Relaxed structures from a DFT study of C on N's site next to Ge on Si's site in Si3N4 (P63/m); on the N site with 3 Si at 1.73 to 1.74 Å

They can include metastable forms, forms that only their symmetry keeps from distorting, and reference structures, such as a clean host or a free molecule. Many lattices were held, and may come from another functional. Learned potentials proposed many of the starting structures, and made any amorphous part.

A supercell with the defect (1 C, 1 Ge, 95 N and 71 Si atoms, charge -1), relaxed in r2SCAN:
168
Lattice="0 -13.173 0 11.4082 -6.5865 0 -3.8027 6.5865 11.6245" pbc="T T T"
C 8.987 -6.453 0.647
N 8.615 -15.331 0.727
Si 5.381 -14.682 0.722
Si 10.03 -14.33 0.725
N 5.183 -12.963 0.718
N 1.373 -11.197 0.719
N 8.977 -11.238 0.725
Si -0.218 -10.489 0.716
Si 7.384 -10.546 0.724
N 7.59 -8.856 0.727
N 0.01 -8.769 0.714
N 4.836 -8.758 0.728
Si 9.192 -8.166 0.713
Si 1.599 -8.108 0.728
Si 6.273 -7.742 0.724
N 1.433 -6.384 0.732
N 5.166 -4.618 0.721
Si 3.591 -3.907 0.726
N 1.005 -2.18 0.725
N 3.791 -2.19 0.726
Si 2.403 -1.153 0.725
N 10.426 -17.495 2.197
Si 7.798 -15.818 2.183
N 6.219 -15.1 2.176
N 2.378 -13.374 2.179
N 10.012 -13.383 2.181
Si 5.165 -12.025 2.176
Si 9.821 -11.66 2.178
Si 2.199 -11.645 2.177
N 3.795 -10.974 2.176
N 6.584 -11.04 2.182
Si 4.022 -9.257 2.174
N 2.434 -8.556 2.183
N 10.013 -8.637 2.202
N 6.185 -6.79 2.185
Ge 8.974 -5.474 2.161
Si 1.393 -5.435 2.181
Si 5.991 -5.063 2.183
N 0.009 -4.407 2.18
N 2.783 -4.403 2.181
N 7.527 -4.323 2.225
Si 0.201 -2.688 2.183
N 8.621 -15.326 3.636
Si 5.384 -14.687 3.631
Si 10.033 -14.324 3.637
N 5.186 -12.967 3.632
N 1.382 -11.193 3.642
N 8.977 -11.219 3.631
Si -0.199 -10.474 3.645
Si 7.392 -10.513 3.623
N 4.824 -8.766 3.634
N 7.596 -8.8 3.632
Si 1.605 -8.1 3.637
Si 9.197 -8.139 3.646
Si 6.228 -7.743 3.63
N 1.431 -6.377 3.635
N 5.154 -4.627 3.644
Si 3.584 -3.908 3.638
N 1.015 -2.179 3.635
N 3.793 -2.192 3.634
Si 2.41 -1.151 3.632
N 0.015 -8.759 3.661
N 9.031 -6.432 3.739
Si 5.181 -12.017 5.078
Si 2.212 -11.65 5.089
N 3.804 -10.975 5.087
N 6.587 -11.004 5.079
Si 4.019 -9.26 5.086
N 2.437 -8.553 5.091
N -1.403 -6.789 5.092
N 6.191 -6.793 5.086
Si 1.385 -5.433 5.087
Si 8.999 -5.436 5.119
Si -1.592 -5.068 5.084
Si 6.015 -5.068 5.085
N 0.003 -4.398 5.083
N 2.777 -4.403 5.093
N 7.61 -4.395 5.101
Si 0.212 -2.683 5.09
Si 7.817 -2.677 5.081
N -1.377 -2.006 5.106
N 6.228 -1.974 5.077
N 2.386 -0.204 5.087
N -1.017 2.192 5.097
N 8.623 -15.346 6.537
N 5.215 -12.97 6.52
N 1.377 -11.199 6.543
N 8.979 -11.206 6.535
Si -0.207 -10.494 6.547
Si 7.397 -10.494 6.528
N 4.825 -8.76 6.539
N 7.609 -8.778 6.532
Si 1.596 -8.107 6.541
Si 9.203 -8.108 6.547
Si -1.381 -7.741 6.541
Si 6.228 -7.739 6.536
N 1.414 -6.383 6.537
N 5.177 -4.617 6.539
Si 3.593 -3.91 6.541
N 1.022 -2.18 6.541
N 3.802 -2.194 6.536
Si 5.397 -1.521 6.533
Si 2.42 -1.154 6.539
N 0.004 -8.778 6.55
N 9.03 -6.382 6.571
Si 5.195 -12.019 7.97
N 3.808 -10.978 7.976
N 6.588 -10.984 7.976
Si 4.018 -9.262 7.993
N 2.431 -8.557 7.993
N -1.414 -6.792 7.993
N 6.203 -6.789 7.987
Si 1.381 -5.433 7.988
Si -1.595 -5.067 7.989
Si 6.015 -5.067 7.991
N -0.001 -4.395 7.984
N 2.784 -4.414 7.991
N 7.608 -4.392 8
Si 0.213 -2.679 7.994
Si 7.813 -2.674 7.99
N -1.368 -1.975 7.998
N 6.228 -1.98 7.979
N 2.388 -0.205 7.989
Si -2.415 1.157 8.01
Si 2.216 1.521 7.994
N -1.017 2.182 7.998
Si 7.393 -10.483 9.434
N -0.001 -8.781 9.447
N 7.615 -8.768 9.425
N 4.82 -8.746 9.441
Si 1.591 -8.106 9.444
Si -1.385 -7.743 9.446
Si 6.229 -7.737 9.441
N 1.395 -6.385 9.435
N -2.43 -4.612 9.437
N 5.174 -4.631 9.442
Si 3.593 -3.916 9.446
N 1.023 -2.185 9.442
N 3.798 -2.198 9.439
Si -2.201 -1.519 9.448
Si 5.397 -1.522 9.443
Si 2.419 -1.155 9.445
N 5.234 0.203 9.394
N 1.374 1.971 9.443
Si -0.206 2.676 9.449
N -2.783 4.407 9.442
N -2.375 0.204 9.455
Si 5.189 -12.026 10.869
N 3.795 -10.958 10.856
N 6.577 -10.946 10.872
Si 4.011 -9.257 10.895
N 2.424 -8.541 10.899
N -1.418 -6.79 10.896
N 6.205 -6.795 10.894
Si 1.367 -5.436 10.888
Si -1.598 -5.062 10.894
Si 6.019 -5.071 10.895
N -0.005 -4.387 10.89
N 2.783 -4.445 10.887
N 7.617 -4.412 10.902
Si 0.221 -2.67 10.904
Si 7.811 -2.694 10.89
N 6.212 -2.075 10.864
N -1.366 -1.97 10.9
N 2.364 -0.209 10.889
Si -2.409 1.147 10.906
Si 2.22 1.519 10.898
N -1.019 2.181 10.899
